Relaxed point defects in Cs3BiO (P31)

Each is one defect in a periodic cell, named by the atoms that it adds and removes. Nearby atoms may have rearranged, and its site needn't be the most stable one. Unless it was free, the lattice is the bulk crystal's, which may come from another functional.

One interstitial H atom (Bi18Cs54HO18, charge +1), loosely relaxed in r2SCAN+rVV10:
91
Lattice="11.4145 0 0 5.7073 9.8853 0 0 0 31.7966" pbc="T T T"
Bi 9.544 5.499 0.056
O 10.41 0.433 0.549
O 4.766 7.227 0.741
O 13.442 8.731 0.807
Cs 7.414 8.836 0.842
Cs 7.706 1.908 1.199
Cs 13.567 5.72 1.407
Cs 11.512 2.588 1.896
Cs 5.981 5.236 2.333
Cs 11.392 8.685 2.67
Cs 15.35 8.833 3.376
Cs 3.829 2.304 3.786
Cs 9.616 5.31 4.082
Bi 7.703 8.767 4.985
Bi 7.55 2.111 5.213
Bi 13.346 5.516 5.31
O 5.842 8.8 5.87
O 2.792 0.493 6.012
Cs 11.495 1.995 6.098
O 8.543 7.256 6.127
Cs 5.896 5.739 6.515
Cs 11.096 8.839 6.703
Cs 14.831 8.694 7.175
Cs 3.963 2.543 7.516
Cs 9.588 5.458 7.966
Cs 7.521 8.86 8.686
Cs 7.476 2.118 9.166
Cs 13.433 5.632 9.257
Bi 11.367 2.279 10.272
Bi 5.769 5.469 10.567
Bi 11.389 8.726 10.699
O 0.881 0.667 11.166
O 9.593 2.169 11.333
O 12.272 3.779 11.376
Cs 15.404 8.935 11.352
Cs 3.501 2.201 11.675
Cs 9.568 5.169 12.01
Cs 7.873 8.524 12.562
Cs 7.255 2.062 12.877
Cs 13.287 5.737 13.027
Cs 11.329 2.148 13.973
Cs 5.893 5.414 14.512
Cs 11.216 8.725 14.757
Bi 15.195 8.705 15.561
Bi 3.747 2.276 15.666
Bi 9.522 5.483 15.985
O 10.433 0.451 16.398
O 4.812 7.233 16.597
O 13.468 8.716 16.709
Cs 7.39 8.859 16.777
H 4.283 0.961 16.903
Cs 7.663 1.87 17.061
Cs 13.56 5.72 17.219
Cs 11.378 2.621 17.877
Cs 5.981 5.291 18.36
Cs 11.512 8.613 18.736
Cs 15.395 8.842 19.306
Cs 3.802 2.284 19.736
Cs 9.628 5.326 20.085
Bi 7.696 8.812 20.898
Bi 7.562 2.072 20.978
Bi 13.411 5.521 21.1
O 5.832 8.839 21.772
O 2.787 0.543 21.914
O 8.545 7.29 22.013
Cs 11.486 2.026 22.094
Cs 5.919 5.738 22.413
Cs 11.097 8.859 22.605
Cs 14.831 8.632 23.128
Cs 3.98 2.543 23.534
Cs 9.532 5.596 24.027
Cs 7.491 8.93 24.632
Cs 7.533 2.121 25.023
Cs 13.413 5.64 25.296
Bi 11.353 2.281 26.195
Bi 5.831 5.506 26.339
Bi 11.354 8.781 26.46
O 0.843 0.657 27.089
O 9.558 2.165 27.213
O 12.237 3.781 27.316
Cs 15.356 8.919 27.324
Cs 3.491 2.256 27.656
Cs 9.589 5.186 27.964
Cs 7.914 8.549 28.473
Cs 7.21 2.118 28.778
Cs 13.241 5.507 29.257
Cs 11.356 2.045 29.899
Cs 5.81 5.425 30.349
Cs 11.242 8.798 30.559
Bi 15.18 8.7 31.479
Bi 3.738 2.273 31.611

One interstitial H atom (Bi18Cs54HO18, charge -1), loosely relaxed in r2SCAN+rVV10:
91
Lattice="11.4145 0 0 5.7073 9.8853 0 0 0 31.7966" pbc="T T T"
Bi 9.497 5.575 0.002
O 10.372 0.509 0.419
O 4.765 7.295 0.773
O 13.434 8.783 0.818
Cs 7.392 9.014 1.001
Cs 7.695 1.956 1.18
Cs 13.563 5.793 1.453
Cs 11.484 2.722 1.771
Cs 5.928 5.26 2.407
Cs 11.538 8.753 2.873
Cs 15.53 8.995 3.379
H 1.059 0.569 3.552
Cs 3.621 2.211 3.714
Cs 9.601 5.334 4.108
Bi 7.738 8.693 5.034
Bi 7.488 2.1 5.166
Bi 13.366 5.54 5.31
Cs 11.527 1.931 5.97
O 5.885 8.701 5.96
O 2.838 0.409 6.088
O 8.584 7.18 6.284
Cs 5.923 5.731 6.57
Cs 11.08 8.793 6.798
Cs 14.837 8.69 7.154
Cs 3.966 2.536 7.455
Cs 9.627 5.365 7.996
Cs 7.532 8.841 8.679
Cs 7.466 2.113 9.143
Cs 13.451 5.639 9.324
Bi 11.377 2.256 10.266
Bi 5.793 5.464 10.579
Bi 11.423 8.741 10.711
O 0.852 0.663 11.232
O 9.574 2.184 11.283
O 12.25 3.779 11.369
Cs 15.392 8.928 11.365
Cs 3.499 2.217 11.737
Cs 9.606 5.185 12.024
Cs 7.891 8.518 12.562
Cs 7.247 2.109 12.884
Cs 13.322 5.577 13.193
Cs 11.391 2.093 13.983
Cs 5.814 5.378 14.512
Cs 11.214 8.786 14.69
Bi 15.184 8.703 15.571
Bi 3.732 2.256 15.771
Bi 9.531 5.493 15.988
O 10.417 0.44 16.431
O 4.763 7.233 16.643
O 13.446 8.739 16.698
Cs 7.401 8.825 16.744
Cs 7.71 1.908 17.078
Cs 13.547 5.713 17.252
Cs 11.503 2.577 17.825
Cs 5.95 5.24 18.276
Cs 11.385 8.692 18.552
Cs 15.333 8.824 19.299
Cs 3.836 2.309 19.737
Cs 9.627 5.311 20.019
Bi 7.689 8.799 20.872
Bi 7.576 2.091 21.061
Bi 13.368 5.516 21.203
O 5.822 8.82 21.747
O 2.779 0.519 21.906
O 8.537 7.273 21.986
Cs 11.493 2.004 22.067
Cs 5.912 5.74 22.386
Cs 11.109 8.846 22.533
Cs 14.847 8.645 23.148
Cs 3.98 2.531 23.492
Cs 9.567 5.548 23.936
Cs 7.526 8.912 24.639
Cs 7.503 2.139 25.063
Cs 13.418 5.66 25.323
Bi 11.332 2.284 26.17
Bi 5.838 5.548 26.334
Bi 11.343 8.802 26.449
O 0.831 0.661 27.056
O 9.549 2.17 27.211
O 12.226 3.786 27.281
Cs 15.341 8.938 27.345
Cs 3.495 2.285 27.574
Cs 9.592 5.231 27.913
Cs 7.925 8.617 28.546
Cs 7.194 2.193 28.825
Cs 13.237 5.481 29.296
Cs 11.338 2.08 29.867
Cs 5.829 5.542 30.374
Cs 11.227 8.828 30.64
Bi 3.745 2.38 31.473
Bi 15.155 8.716 31.466

One interstitial H atom (Bi18Cs54HO18, atomic moments summing to 0.6 μB), loosely relaxed in r2SCAN+rVV10:
91
Lattice="11.4145 0 0 5.7073 9.8853 0 0 0 31.7966" pbc="T T T"
Bi 9.49 5.578 0.035
O 10.37 0.51 0.418
O 4.766 7.293 0.776
O 13.432 8.783 0.824
Cs 7.383 9.016 0.993
Cs 7.702 1.955 1.182
Cs 13.562 5.796 1.434
Cs 11.484 2.719 1.765
Cs 5.928 5.274 2.416
Cs 11.54 8.751 2.88
Cs 15.544 9.001 3.371
H 1.062 0.579 3.547
Cs 3.616 2.216 3.722
Cs 9.6 5.314 4.126
Bi 7.741 8.69 5.032
Bi 7.49 2.1 5.173
Bi 13.361 5.534 5.298
Cs 11.534 1.914 5.978
O 5.885 8.702 5.956
O 2.85 0.403 6.083
O 8.586 7.171 6.274
Cs 5.927 5.732 6.565
Cs 11.073 8.781 6.795
Cs 14.842 8.697 7.157
Cs 3.964 2.525 7.472
Cs 9.612 5.367 8.014
Cs 7.527 8.836 8.681
Cs 7.468 2.115 9.153
Cs 13.447 5.638 9.327
Bi 11.38 2.255 10.265
Bi 5.793 5.458 10.556
Bi 11.419 8.733 10.686
O 0.854 0.657 11.225
O 9.573 2.181 11.273
O 12.255 3.779 11.364
Cs 15.394 8.931 11.382
Cs 3.5 2.209 11.745
Cs 9.607 5.185 12.019
Cs 7.885 8.515 12.57
Cs 7.259 2.11 12.903
Cs 13.317 5.563 13.212
Cs 11.387 2.094 13.986
Cs 5.818 5.386 14.51
Cs 11.217 8.786 14.686
Bi 15.18 8.702 15.574
Bi 3.738 2.257 15.752
Bi 9.534 5.492 15.97
O 10.415 0.441 16.426
O 4.764 7.231 16.639
O 13.441 8.737 16.697
Cs 7.399 8.829 16.75
Cs 7.71 1.908 17.088
Cs 13.549 5.708 17.26
Cs 11.497 2.577 17.825
Cs 5.956 5.248 18.281
Cs 11.388 8.688 18.559
Cs 15.334 8.826 19.296
Cs 3.83 2.307 19.724
Cs 9.626 5.309 20.014
Bi 7.692 8.798 20.875
Bi 7.569 2.094 21.067
Bi 13.367 5.516 21.207
O 5.826 8.819 21.749
O 2.783 0.518 21.907
O 8.54 7.272 21.988
Cs 11.492 2.007 22.055
Cs 5.911 5.743 22.399
Cs 11.109 8.845 22.548
Cs 14.848 8.655 23.136
Cs 3.974 2.539 23.473
Cs 9.569 5.542 23.926
Cs 7.521 8.91 24.625
Cs 7.498 2.14 25.054
Cs 13.422 5.671 25.308
Bi 11.335 2.293 26.172
Bi 5.827 5.542 26.366
Bi 11.342 8.798 26.486
O 0.835 0.671 27.061
O 9.551 2.179 27.213
O 12.23 3.795 27.283
Cs 15.343 8.94 27.33
Cs 3.496 2.277 27.571
Cs 9.589 5.234 27.914
Cs 7.907 8.611 28.528
Cs 7.203 2.182 28.803
Cs 13.24 5.508 29.257
Cs 11.33 2.088 29.851
Cs 5.846 5.522 30.389
Cs 11.222 8.837 30.639
Bi 3.751 2.401 31.499
Bi 15.152 8.715 31.469
